Relaxed structures: amorphous SiO2/HfO2 with an oxide layer of 75% Cs and 25% Na

Each slab has the added oxide between SiO2 below and HfO2 above. Learned potentials melted, quenched and relaxed it. DFT then relaxed only its middle, for up to 12 steps.

A slab (Cs6Hf24Na2O100Si24), relaxed in r2SCAN:
156
Lattice="10.5 0 0 0 10.5 0 0 0 30" pbc="T T F"
O 1.223 1.496 5.442
O 0.797 4.043 5.435
O 8.543 4.627 5.411
O 10.306 6.548 5.433
O 3.434 2.932 5.727
O 5.775 4.204 5.672
O 0.224 9.252 5.771
Si 10.056 5 5.916
Si 1.808 2.898 6.051
Si 1.114 0.074 6.224
Si 7.151 4.893 6.235
O 6.842 6.506 6.267
O 2.092 7.518 6.263
Si 0.482 7.724 6.315
O 2.669 10.062 6.277
Si 4.738 3.371 6.629
O 4.549 8.046 6.573
Si 3.081 8.616 6.911
Si 5.918 7.465 7.204
O 5.706 2.26 7.4
O 10.038 4.964 7.547
O 0.391 0.531 7.592
O 1.788 3.089 7.689
O 7.397 4.171 7.682
O 6.677 8.809 7.686
O 8.363 1.619 7.777
O 4.088 4.281 7.826
O 0.072 7.45 7.891
Si 7.131 2.637 8.166
Si 9.507 0.617 8.399
O 5.611 6.534 8.497
O 2.691 8.867 8.476
O 8.942 9.605 8.504
Si 2.647 4.184 8.561
O 1.87 5.605 8.551
Si 0.286 5.98 8.571
Si 7.537 9.067 9.032
O 4.359 10.456 9.505
Si 2.808 10.05 9.617
O 1.911 0.934 9.661
O 6.85 2.418 9.775
O 7.65 7.657 9.778
O 9.726 1.107 9.868
O 6.923 10.222 9.907
Si 6.165 6.997 10.003
O 2.842 3.838 10.121
O 10.219 5.788 10.069
Si 5.47 9.938 10.544
O 5.284 8.299 10.637
O 6.412 5.798 11.015
O 9.761 3.308 11.066
Si 1.752 0.921 11.319
Si 9.533 1.743 11.295
Si 6.602 1.875 11.314
O 2.451 9.876 11.291
Si 10.113 4.844 11.395
O 5.602 0.568 11.699
Si 2.568 3.828 11.724
O 8.084 1.475 11.943
O 2.455 2.2 12.019
O 1.154 4.678 12.016
O 0.273 0.962 12.052
O 5.916 3.059 12.082
O 8.864 5.416 12.27
Si 7.264 6.026 12.452
O 3.774 4.413 12.618
O 7.327 7.513 12.923
Si 5.236 3.889 13.314
Cs 9.893 8.608 13.359
O 6.328 5.131 13.463
Cs 4.453 8.322 14.072
O 5.072 3.145 14.672
Cs 10.288 4.304 15.078
O 0.114 7.173 15.681
Cs 7.191 0.704 15.931
Cs 7.369 6.661 16.081
Cs 2.959 1.489 16.201
Na 6.308 3.608 16.504
O 5.165 8.934 16.583
O 1.823 4.188 16.787
Na 2.293 6.504 16.818
Si 10.434 8.322 16.776
O 8.96 9.04 16.755
O 1.254 9.292 16.817
O 8.447 3.558 16.958
O 5.929 2.35 18.386
O 10.445 7.838 18.392
O 6.918 7.779 18.527
O 3.167 7.904 18.49
Hf 5.07 8.999 18.496
O 10.296 5.286 18.606
O 6.817 10.321 18.608
O 3.378 10.427 18.635
Hf 1.605 4.137 18.666
O 3.467 5.268 18.694
Hf 8.73 3.964 18.801
O 6.744 4.949 18.78
O 10.236 10.358 18.817
Hf 8.48 9.139 18.896
Hf 1.639 9.278 18.892
O 3.063 2.737 19.108
O 0.168 2.754 19.107
Hf 4.919 3.846 19.293
O 8.343 2.386 20.016
Hf 6.651 1.258 20.079
Hf 10.093 1.216 20.218
Hf 6.832 6.515 20.151
Hf 10.341 6.582 20.194
Hf 3.309 6.677 20.175
O 5.074 7.681 20.191
Hf 3.471 1.155 20.252
O 8.642 7.74 20.348
O 1.517 7.871 20.415
O 1.576 0.268 20.574
O 8.609 5.233 20.638
O 1.569 5.257 20.597
O 5.07 10.417 20.616
O 8.44 10.447 20.64
O 5.065 5.258 20.743
O 5.068 2.491 20.751
O 3.299 1.149 22.314
O 6.804 1.149 22.315
O 10.292 1.152 22.32
O 3.308 6.404 22.32
O 6.803 6.402 22.324
O 10.302 6.404 22.328
O 3.303 3.875 22.505
O 6.802 3.874 22.514
O 10.299 3.878 22.518
O 3.298 9.123 22.514
O 6.802 9.121 22.516
O 10.297 9.124 22.52
Hf 1.553 4.994 22.804
Hf 5.052 4.993 22.802
Hf 8.55 4.994 22.81
Hf 1.548 10.241 22.803
Hf 5.051 10.237 22.797
Hf 8.548 10.241 22.804
Hf 3.3 2.406 23.896
Hf 6.799 2.401 23.901
Hf 10.298 2.406 23.904
Hf 3.301 7.655 23.907
Hf 6.8 7.654 23.91
Hf 10.299 7.657 23.914
O 1.548 1.114 24.271
O 5.051 1.11 24.266
O 8.546 1.111 24.277
O 1.553 3.554 24.326
O 5.047 3.552 24.327
O 8.548 3.553 24.334
O 1.558 6.362 24.279
O 5.051 6.359 24.28
O 8.549 6.361 24.286
O 1.549 8.805 24.334
O 5.05 8.803 24.33
O 8.548 8.805 24.338

A slab (Cs6Hf24Na2O100Si24), relaxed in r2SCAN:
156
Lattice="10.5 0 0 0 10.5 0 0 0 30" pbc="T T F"
O 5.078 5.465 5.335
O 4.267 8.167 5.282
O 4.216 2.88 5.41
O 3.462 0.288 5.525
O 9.48 2.924 5.722
O 1.594 2.156 5.804
O 6.843 3.628 5.774
O 1.657 8.867 5.921
Si 5.261 3.991 6.035
Si 5.203 6.975 5.961
Si 3.259 9.254 6.032
Si 3.172 1.799 6.081
O 6.788 7.422 6.063
O 10.28 0.239 6.157
O 8.656 5.58 6.245
Si 8.335 3.964 6.349
O 9.494 8.159 6.293
Si 0.085 1.847 6.353
Si 0.212 9.227 6.644
Si 8.275 7.118 6.725
O 4.516 6.729 7.401
O 4.916 3.97 7.648
O 3.715 9.208 7.603
O 3.427 1.845 7.692
O 8.313 3.641 7.929
O 0.013 2.103 7.955
O 8.092 7.309 8.345
O 0.502 9.185 8.263
Si 3.869 7.798 8.4
Si 4.4 2.756 8.621
Si 9.313 2.744 8.823
O 2.362 7.375 8.828
O 5.733 1.923 9.016
O 8.384 1.517 9.362
Si 1.007 8.035 9.37
O 10.315 6.977 9.541
Cs 1.428 0.839 9.826
Si 8.737 7.266 9.823
O 4.729 7.681 9.751
O 3.555 3.201 9.899
O 10.169 3.546 9.961
Si 6.94 1.843 10.076
O 8.06 6.082 10.688
O 8.576 8.642 10.711
O 1.33 8.737 10.795
O 7.275 3.215 10.885
O 6.542 0.697 11.122
Si 4.491 7.439 11.353
O 3.583 1.139 11.46
Si 3.359 2.817 11.529
Si 0.327 3.832 11.47
O 1.668 2.919 11.68
O 0.823 5.347 11.726
O 3.254 6.51 11.771
O 4.324 8.985 11.825
O 5.863 6.835 11.985
Si 7.36 6.263 12.155
Si 7.9 3.371 12.388
O 9.54 3.361 12.399
Si 1.191 8.887 12.436
Si 8.657 8.86 12.357
Si 3.84 10.392 12.445
O 4.329 3.488 12.504
Si 6.628 0.672 12.745
O 10.16 9.386 12.698
Si 1.988 5.99 12.778
O 7.42 4.837 12.931
O 8.252 7.388 12.954
O 7.636 9.926 13.009
O 2.298 9.992 12.966
O 7.311 2.089 13.236
O 1.361 7.49 13.165
O 5.142 0.361 13.355
O 2.235 5.162 14.057
Cs 4.305 7.931 14.973
Cs 5.086 3.965 15.41
Cs 1.538 2.642 16.325
Cs 7.621 7.342 16.267
Cs 1.308 9.407 16.404
O 4.598 9.922 16.689
O 4.116 6.09 16.764
O 8.93 9.734 16.782
Na 6.784 0.355 16.862
Na 1.85 5.89 17.085
O 0.507 7.347 18.241
O 0.146 1.171 18.418
O 5.645 7.936 18.438
O 2.895 4.248 18.523
O 0.243 4.434 18.496
O 3.054 8.068 18.538
O 2.922 1.051 18.569
O 5.473 1.194 18.551
O 8.118 1.19 18.619
O 5.459 4.381 18.57
O 8.256 4.518 18.622
Hf 4.336 9.76 18.606
Hf 4.371 6.279 18.7
Hf 9.281 9.951 18.681
O 8.44 7.924 18.809
Hf 4.283 2.753 19.114
Hf 9.494 2.789 19.085
Hf 9.602 6.165 19.113
O 0.486 9.605 19.819
Hf 1.679 7.921 20.018
Hf 1.589 0.889 20.065
Hf 1.648 4.44 20.13
Hf 6.828 4.521 20.14
Hf 6.871 7.998 20.12
Hf 6.781 1.02 20.177
O 5.716 9.754 20.186
O 5.759 6.251 20.301
O 0.458 2.713 20.43
O 2.997 6.179 20.411
O 0.467 6.176 20.532
O 8.204 9.849 20.53
O 2.957 2.723 20.635
O 5.686 2.776 20.559
O 8.221 2.774 20.628
O 8.229 6.182 20.647
O 2.905 9.746 20.555
O 1.811 0.987 22.253
O 7.061 0.984 22.254
O 1.811 4.485 22.255
O 7.058 4.486 22.255
O 1.811 7.986 22.253
O 7.061 7.982 22.253
O 4.338 0.986 22.454
O 9.591 0.983 22.453
O 4.339 4.489 22.454
O 9.589 4.48 22.454
O 4.34 7.986 22.452
O 9.589 7.983 22.451
Hf 3.228 2.737 22.738
Hf 8.478 2.731 22.739
Hf 3.227 6.237 22.739
Hf 8.478 6.232 22.738
Hf 3.228 9.735 22.738
Hf 8.479 9.734 22.738
Hf 0.567 0.981 23.841
Hf 5.814 0.984 23.841
Hf 0.565 4.48 23.841
Hf 5.813 4.486 23.842
Hf 0.564 7.982 23.84
Hf 5.816 7.984 23.84
O 1.862 2.733 24.211
O 7.109 2.733 24.21
O 1.862 6.236 24.212
O 7.113 6.237 24.213
O 1.862 9.733 24.211
O 7.111 9.737 24.21
O 4.668 2.738 24.266
O 9.921 2.731 24.266
O 4.671 6.238 24.265
O 9.922 6.232 24.263
O 4.67 9.734 24.265
O 9.921 9.732 24.265

A slab (Cs6Hf24Na2O100Si24), relaxed in r2SCAN:
156
Lattice="10.5 0 0 0 10.5 0 0 0 30" pbc="T T F"
O 6.141 0.869 5.291
O 4.824 8.987 5.411
O 6.362 3.542 5.517
O 5.346 5.989 5.469
O 8.602 1.873 5.577
O 3.577 0.885 5.911
Si 7.016 2.098 5.917
Si 4.957 0.007 6.019
O 10.083 3.88 6.04
O 0.947 1.643 6.051
O 1.465 5.712 6.145
O 9.335 6.486 6.101
Si 5.143 7.518 6.079
Si 9.977 2.309 6.386
Si 5.979 4.816 6.447
Si 10.425 5.354 6.597
O 6.708 7.78 6.559
Si 2.174 0.802 6.731
O 1.809 9.721 6.703
O 3.753 7.246 6.942
Si 7.979 6.825 6.977
O 7.331 5.355 7.166
Si 2.366 6.455 7.296
O 6.782 2.084 7.53
O 5.356 10.391 7.616
O 5.014 4.557 7.727
O 1.222 7.476 7.841
O 9.706 1.882 7.933
Si 1.21 9.049 8.051
O 10.347 5.186 8.212
O 2.41 1.189 8.328
O 8.545 7.534 8.297
O 10.334 9.829 8.326
Si 6.513 0.741 8.387
O 2.702 5.34 8.423
O 7.905 10.429 8.406
Si 9.359 0.531 8.767
Si 4.13 4.897 9.044
O 2.104 9.386 9.4
Si 2.402 0.441 9.738
O 4.092 3.349 9.711
O 6.095 1.397 9.809
Si 10.255 5.048 9.797
Si 8.431 7.315 9.908
O 10.337 3.494 10.205
O 8.845 5.748 10.228
O 9.383 1.064 10.318
O 4.548 5.833 10.281
O 3.805 0.674 10.447
Si 4.717 2.021 10.422
O 0.955 5.854 10.526
O 6.942 7.624 10.457
O 1.374 1.234 10.669
O 9.469 8.285 10.699
Si 0.032 2.069 10.942
Si 4.287 6.004 11.893
O 4.976 2.34 11.972
Si 1.307 6.148 12.078
O 2.844 6.752 12.129
Si 6.611 7.956 12.054
Si 9.57 8.309 12.371
O 5.937 9.317 12.393
O 0.056 2.411 12.521
O 5.573 6.743 12.523
Cs 7.546 0.97 12.655
O 0.252 7.179 12.729
O 4.205 4.662 12.763
O 8.076 7.633 12.798
O 1.21 4.773 12.892
O 9.874 9.678 13.043
Si 4.214 3.097 13.207
O 2.644 2.623 13.296
Si 1.116 3.262 13.509
Cs 3.279 10.12 13.598
Cs 7.915 4.754 13.918
O 5.155 2.734 14.443
O 0.566 3.235 14.964
Cs 4.649 6.836 15.767
Cs 8.934 1.647 15.912
Cs 0.184 7.204 15.929
O 3.799 0.872 16.357
Na 1.998 2.385 16.459
O 6.841 3.787 16.481
Hf 5.105 2.682 16.616
O 3.73 4.086 16.633
O 9.545 8.545 18.029
O 5.516 1.142 18.114
O 1.766 0.883 18.248
O 9.081 3.41 18.187
O 8.949 5.92 18.202
O 1.791 6.046 18.235
O 5.574 6.044 18.201
Hf 3.707 10.411 18.187
O 1.802 3.563 18.344
O 9.188 0.684 18.38
Hf 7.251 4.625 18.418
O 5.326 3.601 18.489
O 4.857 8.794 18.519
O 2.137 8.881 18.516
Na 7.157 10.075 18.454
Hf 3.566 4.716 18.631
Hf 0.114 4.635 18.769
Hf 0.268 9.947 18.819
Hf 5.646 7.347 19.74
Hf 8.953 7.416 19.693
Hf 8.917 2.031 19.822
Hf 1.823 7.332 19.797
O 7.291 8.447 19.808
Hf 5.536 2.13 19.907
Hf 1.891 2.163 19.874
O 7.267 3.304 19.929
O 3.715 0.756 20.118
O 3.58 3.362 20.132
O 3.668 6.301 20.149
O 0.139 3.279 20.225
O 7.232 5.954 20.22
O 7.169 0.868 20.348
O 0.192 6.009 20.271
O 0.189 8.536 20.272
O 0.259 0.769 20.38
O 8.954 7.182 21.948
O 1.952 1.932 21.956
O 5.446 1.934 21.954
O 8.954 1.931 21.953
O 1.951 7.181 21.951
O 5.446 7.184 21.951
O 1.957 4.654 22.147
O 5.454 4.657 22.146
O 8.956 4.655 22.141
O 1.955 9.905 22.146
O 5.454 9.909 22.145
O 8.955 9.906 22.147
Hf 0.206 0.523 22.439
Hf 3.704 0.526 22.439
Hf 7.205 0.523 22.437
Hf 0.207 5.772 22.434
Hf 3.704 5.774 22.437
Hf 7.206 5.773 22.432
Hf 1.955 3.188 23.54
Hf 5.454 3.191 23.537
Hf 8.956 3.189 23.534
Hf 1.954 8.437 23.536
Hf 5.453 8.44 23.535
Hf 8.955 8.436 23.534
O 0.205 1.896 23.909
O 3.703 1.898 23.91
O 7.204 1.899 23.905
O 0.204 7.145 23.903
O 3.702 7.148 23.907
O 7.204 7.147 23.9
O 0.204 4.339 23.963
O 3.707 4.34 23.967
O 7.207 4.339 23.961
O 0.205 9.586 23.965
O 3.705 9.589 23.965
O 7.204 9.588 23.964

A slab (Cs6Hf24Na2O100Si24), relaxed in r2SCAN:
156
Lattice="10.5 0 0 0 10.5 0 0 0 30" pbc="T T F"
O 1.266 4.502 5.296
O 0.423 7.21 5.405
O 9.204 5.132 5.473
O 2.024 1.841 5.622
O 6.231 4.824 5.661
O 7.524 7.031 5.73
O 1.295 9.807 5.689
O 9.134 9.117 5.844
O 6.347 9.361 5.811
Si 0.225 5.643 5.861
O 3.734 3.728 6.005
Si 2.143 3.384 6.125
Si 7.704 5.474 6.068
Si 0.193 8.676 6.13
O 3.873 10.435 6.213
Si 7.675 8.526 6.291
Si 2.305 0.413 6.355
Si 4.957 4.532 6.69
Si 5.14 9.681 6.886
O 4.251 5.845 7.328
O 0.579 5.734 7.455
O 7.866 5.01 7.616
O 4.654 8.32 7.625
O 1.551 3.405 7.667
O 0.396 8.59 7.721
O 2.048 0.667 7.939
O 5.615 3.677 7.906
O 7.579 8.41 7.917
O 5.914 10.472 8.088
O 7.849 2.363 8.355
Si 7.139 3.821 8.435
Si 4.088 7.032 8.415
Si 1.022 4.642 8.579
O 2.556 7.418 8.766
Si 7.001 9.549 8.911
O 10.374 1.348 9.08
Na 4.628 1.794 9.106
Si 1.189 8.236 9.069
O 8.284 10.42 9.326
Si 1.32 0.69 9.373
Si 8.752 1.464 9.435
O 10.165 4.683 9.512
O 4.821 6.508 9.739
O 2.156 4.737 9.76
O 0.177 7.317 9.903
O 1.304 9.636 9.878
O 7.081 4.297 9.963
O 6.133 8.956 10.153
O 2.392 1.481 10.332
O 6.245 1.393 10.491
Si 10.093 5.97 10.548
O 8.872 2.112 10.88
O 8.568 6.236 10.981
Si 7.481 5.063 11.32
O 3.733 10.037 11.256
Si 2.027 4.802 11.43
Si 4.742 6.351 11.355
Si 5.179 9.278 11.453
O 0.664 5.662 11.738
Si 3.121 0.993 11.764
O 3.395 5.588 11.824
O 6.086 5.639 11.892
Si 6.024 1.265 12.04
O 4.71 7.828 12.005
O 1.817 3.432 12.208
O 4.441 1.797 12.291
Si 8.631 2.558 12.405
O 8.256 4.141 12.383
O 5.981 10.166 12.529
O 1.927 1.007 12.867
O 7.271 1.839 12.955
O 10.027 2.284 13.173
Si 1.186 2.438 13.405
Cs 1.529 7.835 13.656
O 1.484 2.827 14.877
Cs 5.018 6.656 14.879
O 1.997 5.793 15.258
O 4.341 4.085 15.591
Cs 8.43 0.024 15.814
O 7.568 7.993 16.169
Hf 2.463 4.227 16.307
Cs 4.467 10.415 16.272
Cs 9.196 3.852 16.456
O 6.67 5.244 16.467
O 6.747 2.335 17.138
Cs 0.577 7.677 17.137
Hf 5.337 3.82 17.303
O 3.583 2.357 17.394
Hf 7.177 6.812 17.616
O 1.077 4.459 17.856
O 3.553 5.136 17.944
O 8.951 6.276 18.368
O 5.657 7.945 18.497
O 8.854 0.507 18.611
O 5.629 0.165 18.745
O 5.945 5.332 18.801
O 2.51 10.211 18.774
Hf 7.119 1.528 18.965
Hf 3.46 1.536 19.266
Hf 4.275 6.672 19.269
O 2.297 7.087 19.279
O 5.226 2.757 19.394
Hf 1.958 4.813 19.573
O 2.197 2.879 19.904
O 7.757 3.097 19.992
O 0.065 8.31 20.011
O 7.875 8.348 20.076
Hf 9.212 6.71 20.259
Hf 2.128 9.063 20.319
Hf 5.783 9.382 20.257
Hf 9.275 9.921 20.271
Hf 6.168 4.223 20.447
O 4.111 8.256 20.573
Na 9.953 2.953 20.712
O 4.114 5.314 20.732
O 0.358 5.478 20.665
O 0.572 0.183 20.837
O 4.117 0.322 20.848
O 7.405 0.313 20.811
O 7.573 5.68 20.887
O 5.798 4.244 22.466
O 9.295 4.247 22.464
O 2.295 4.252 22.463
O 2.29 9.498 22.463
O 5.796 9.495 22.468
O 9.287 9.498 22.467
O 2.293 6.775 22.649
O 2.295 1.522 22.665
O 5.796 1.519 22.672
O 9.293 1.523 22.667
O 5.792 6.769 22.657
O 9.29 6.772 22.653
Hf 0.542 5.657 22.941
Hf 4.041 5.655 22.947
Hf 7.542 5.653 22.947
Hf 0.542 0.408 22.953
Hf 4.043 0.408 22.959
Hf 7.544 0.405 22.96
Hf 2.295 2.994 24.049
Hf 2.291 8.238 24.043
Hf 5.793 8.236 24.047
Hf 9.291 8.237 24.046
Hf 5.797 2.99 24.054
Hf 9.297 2.993 24.051
O 0.544 4.283 24.415
O 4.042 4.282 24.419
O 7.547 4.281 24.422
O 0.538 9.527 24.418
O 4.038 9.526 24.421
O 7.541 9.525 24.427
O 0.546 1.842 24.48
O 4.045 1.842 24.486
O 7.546 1.84 24.488
O 0.543 7.087 24.469
O 4.04 7.087 24.473
O 7.542 7.085 24.474

A slab (Cs6Hf24Na2O100Si24), relaxed in r2SCAN:
156
Lattice="10.5 0 0 0 10.5 0 0 0 30" pbc="T T F"
O 7.487 4.775 5.253
O 4.785 4.361 5.362
O 6.222 2.207 5.525
O 2.153 3.563 5.722
O 9.976 4.324 5.687
O 9.567 6.902 5.718
Si 6.265 3.812 5.811
O 1.538 8.068 5.938
O 0.274 1.742 6.012
Si 8.825 5.439 6.016
O 9.984 9.557 6.107
O 6.051 10.086 6.085
O 8.296 1.01 6.179
Si 3.409 4.463 6.245
Si 0.625 3.317 6.256
O 2.889 5.972 6.267
O 4.306 8.141 6.342
Si 6.728 1.001 6.509
Si 10.488 8.053 6.456
Si 9.77 0.587 6.6
Si 2.859 7.511 6.707
Si 5.507 8.925 7.088
O 6.395 3.799 7.432
O 8.242 5.737 7.502
O 6.797 7.999 7.526
O 0.604 3.731 7.811
O 3.838 4.085 7.779
O 6.477 1.127 8.137
O 0.049 7.833 8.108
O 9.853 0.628 8.207
Si 7.15 6.618 8.32
O 2.609 7.785 8.291
Si 5.287 4.387 8.441
O 4.895 9.647 8.407
O 5.663 5.964 8.508
Si 1.276 8.193 9.115
Si 5.731 0.298 9.298
Si 0.721 3.295 9.332
O 1.265 9.769 9.436
Si 0.243 0.506 9.533
O 1.262 1.78 9.575
O 5.29 3.741 9.88
O 7.665 6.605 9.886
O 1.679 4.44 9.961
O 9.796 3.24 10.114
O 4.728 1.221 10.206
O 6.92 10.145 10.224
O 1.282 7.462 10.524
O 9.632 0.335 10.687
Si 4.734 2.701 10.982
Si 8.127 0.117 11.293
Si 8.005 5.82 11.32
O 9.577 5.394 11.372
Cs 4.91 7.627 11.4
Si 2.086 4.334 11.529
O 3.338 3.33 11.561
Si 9.866 3.812 11.648
O 7.146 4.504 11.691
O 7.579 1.408 12.025
Si 1.315 7.265 12.132
O 2.152 5.813 12.207
O 5.588 2.672 12.3
O 0.86 3.586 12.266
O 8.338 9.406 12.339
O 7.789 6.92 12.494
Si 7.233 3.002 12.703
O 10.338 7.555 12.689
O 8.958 3.186 12.762
O 2.317 8.299 12.887
Si 8.823 8.046 13.137
Cs 5.702 0.179 14.208
O 7.015 3.098 14.279
O 4.449 7.831 14.391
Si 2.875 8.037 14.45
O 8.712 8.22 14.681
Cs 9.373 0.872 14.888
Cs 4.858 4.837 14.994
O 1.957 6.825 15.089
Cs 9.177 4.975 15.25
O 2.441 9.194 15.56
Na 5.288 7.908 16.648
O 6.98 0.142 16.721
Na 8.415 8.003 16.816
Hf 1.69 7.779 16.889
O 6.869 6.184 17.079
Cs 3.376 0.971 17.284
O 0.36 1.187 17.263
O 0.061 6.748 17.446
O 3.266 6.86 17.576
O 1.394 9.248 18.497
Hf 6.956 0.073 18.576
O 5.364 9.26 18.609
O 5.075 4.28 18.707
O 8.805 4.299 18.711
O 8.816 9.408 18.677
Hf 10.315 0.45 18.848
Hf 6.917 5.429 18.793
O 1.701 4.813 19
Hf 10.276 5.743 19.135
Hf 3.643 5.73 19.178
O 8.491 1.403 19.287
O 5.866 1.539 19.41
O 8.358 6.68 19.598
O 5.524 6.626 19.709
O 3.23 2.161 19.944
O 0.26 2.021 20.119
Hf 5.048 2.985 20.317
Hf 8.825 3.061 20.32
O 0.211 7.272 20.344
O 3.186 7.299 20.314
Hf 1.752 3.31 20.419
Hf 8.862 8.41 20.416
Hf 5.04 8.489 20.354
Hf 1.747 8.682 20.402
O 6.987 4.024 20.737
O 6.986 9.33 20.802
O 10.361 4.449 20.884
O 3.5 4.526 20.925
O 3.452 9.737 20.903
O 10.462 9.771 20.869
O 1.712 3.213 22.526
O 5.214 3.21 22.524
O 8.709 3.212 22.523
O 1.716 8.463 22.53
O 5.209 8.461 22.524
O 8.711 8.46 22.527
O 1.711 0.49 22.722
O 5.209 0.489 22.723
O 8.711 0.487 22.721
O 1.712 5.741 22.721
O 5.212 5.738 22.718
O 8.712 5.74 22.721
Hf 3.461 4.626 23.007
Hf 6.961 4.626 23.007
Hf 10.461 4.628 23.008
Hf 3.46 9.876 23.012
Hf 6.959 9.876 23.009
Hf 10.461 9.877 23.011
Hf 1.711 1.963 24.111
Hf 5.211 1.964 24.111
Hf 8.71 1.964 24.108
Hf 1.713 7.212 24.113
Hf 5.212 7.213 24.109
Hf 8.712 7.213 24.112
O 3.459 0.817 24.538
O 6.961 0.818 24.533
O 10.46 0.818 24.535
O 3.462 3.258 24.483
O 6.961 3.26 24.485
O 10.458 3.26 24.482
O 3.463 6.065 24.534
O 6.962 6.067 24.533
O 10.462 6.067 24.535
O 3.464 8.508 24.489
O 6.958 8.509 24.483
O 10.46 8.509 24.486

A slab (Cs6Hf24Na2O100Si24), relaxed in r2SCAN:
156
Lattice="10.5 0 0 0 10.5 0 0 0 30" pbc="T T F"
O 8.751 1.072 5.268
O 0.899 1.515 5.385
O 9.747 3.645 5.476
O 7.981 8.925 5.546
O 6.188 0.344 5.746
O 3.649 1.097 5.8
O 9.071 6.394 5.752
Si 9.928 2.061 5.856
Si 7.746 10.481 5.985
O 7.373 4.471 6.125
Si 8.949 4.845 6.257
Si 2.13 1.106 6.383
Si 8.864 7.868 6.427
O 10.311 8.581 6.506
Si 5.07 1.144 6.598
O 5.533 2.681 6.764
O 1.906 10.106 6.96
Si 6.373 3.944 7.275
O 9.815 1.931 7.485
O 2.064 2.247 7.517
O 8.029 0.079 7.591
O 5.334 5.141 7.616
Si 0.784 9.171 7.643
O 9.45 4.824 7.814
O 8.181 7.773 7.912
O 4.922 0.519 8.098
O 1.421 7.861 8.329
Si 9.256 0.728 8.424
O 7.304 3.575 8.569
O 10.433 10.126 8.655
O 3.167 4.187 8.765
Si 4.35 5.271 8.884
Si 2.384 2.801 8.98
O 3.718 6.763 8.964
Si 8.478 4.595 9.102
Si 8.117 7.599 9.53
Si 2.305 7.33 9.608
Si 4.651 0.793 9.669
O 7.92 5.996 9.693
O 8.743 1.28 9.831
O 3.215 1.595 9.761
O 1.101 3.05 9.88
O 5.242 4.94 10.146
O 6.818 8.319 10.156
O 5.653 1.917 10.337
O 9.257 4.02 10.367
O 9.341 8.217 10.399
O 4.86 9.85 10.396
O 2.66 8.659 10.469
O 1.667 6.3 10.654
Si 0.128 3.54 11.052
Si 5.621 8.581 11.186
Si 8.81 1.349 11.447
Si 4.919 5.346 11.656
O 5.25 6.988 11.72
O 10.139 2.2 11.886
Si 5.966 2.407 11.856
Si 9.621 8.947 11.881
O 0.664 9.563 11.903
Si 2.15 8.929 11.981
O 8.764 10.35 12.002
O 7.553 2.159 12.086
O 0.762 4.587 12.078
O 3.431 5.173 12.19
O 5.703 3.995 12.321
Si 1.9 5.856 12.401
O 5.766 9.28 12.648
O 3.175 10.017 12.662
O 5.073 1.419 12.793
O 2.082 7.537 12.812
Cs 8.412 5.242 13.123
O 9.329 7.996 13.096
Si 4.7 10.363 13.302
Cs 2.235 2.404 13.644
O 1.579 5.381 14.059
Na 0.246 7.462 14.623
O 4.58 10.335 14.86
Cs 4.401 7.077 15.121
O 9.768 5.143 15.511
Cs 1.953 10.243 15.885
Cs 8.47 0.576 15.982
Hf 1.173 5.153 16.092
Cs 5.049 2.599 16.156
O 2.289 3.491 16.329
O 1.739 7.092 16.337
O 7.498 3.384 17.176
Hf 8.828 4.775 17.276
O 7.797 6.435 17.512
O 0.272 4.089 17.724
O 0.272 1.262 17.946
O 0.05 8.99 17.941
O 3.304 1.379 18.006
O 3.51 9.041 17.97
O 6.915 1.052 18.133
O 3.678 6.444 18.149
O 10.462 6.444 18.092
Hf 1.715 2.616 18.216
Hf 1.798 7.79 18.344
O 6.959 8.725 18.277
Hf 8.907 7.874 18.54
Hf 5.111 8.003 18.634
Hf 7.102 2.78 19.168
O 5.437 4.096 19.257
O 8.765 4.252 19.333
O 2.05 4.167 19.546
Hf 0.098 0.089 19.573
Hf 3.485 0.197 19.599
Hf 0.121 5.227 19.714
Hf 3.86 5.176 19.718
Na 7.088 5.708 19.683
O 1.798 9.466 19.701
Hf 6.998 10.39 19.728
O 8.868 9.506 19.807
O 5.124 9.459 19.948
O 1.764 1.495 20.106
O 8.541 1.563 20.12
O 1.724 6.7 20.053
O 5.5 1.507 20.158
O 5.207 6.755 20.157
O 9.053 6.783 20.156
O 0.064 0.303 21.781
O 3.565 0.298 21.779
O 7.069 0.296 21.779
O 3.563 5.546 21.783
O 7.065 5.547 21.781
O 0.071 5.553 21.786
O 0.067 2.83 21.972
O 3.566 2.824 21.976
O 7.068 2.823 21.975
O 0.068 8.079 21.975
O 3.566 8.072 21.977
O 7.068 8.073 21.976
Hf 1.814 1.712 22.261
Hf 5.316 1.71 22.263
Hf 8.818 1.711 22.264
Hf 1.816 6.96 22.27
Hf 5.316 6.959 22.266
Hf 8.819 6.962 22.265
Hf 0.068 4.296 23.367
Hf 3.566 4.295 23.366
Hf 7.067 4.294 23.364
Hf 0.068 9.549 23.365
Hf 3.567 9.546 23.363
Hf 7.069 9.546 23.364
O 1.815 0.341 23.734
O 5.316 0.339 23.735
O 8.815 0.339 23.739
O 1.817 5.59 23.746
O 5.315 5.588 23.739
O 8.814 5.588 23.736
O 1.815 3.147 23.79
O 5.317 3.147 23.789
O 8.819 3.147 23.792
O 1.817 8.4 23.793
O 5.317 8.398 23.79
O 8.818 8.398 23.792
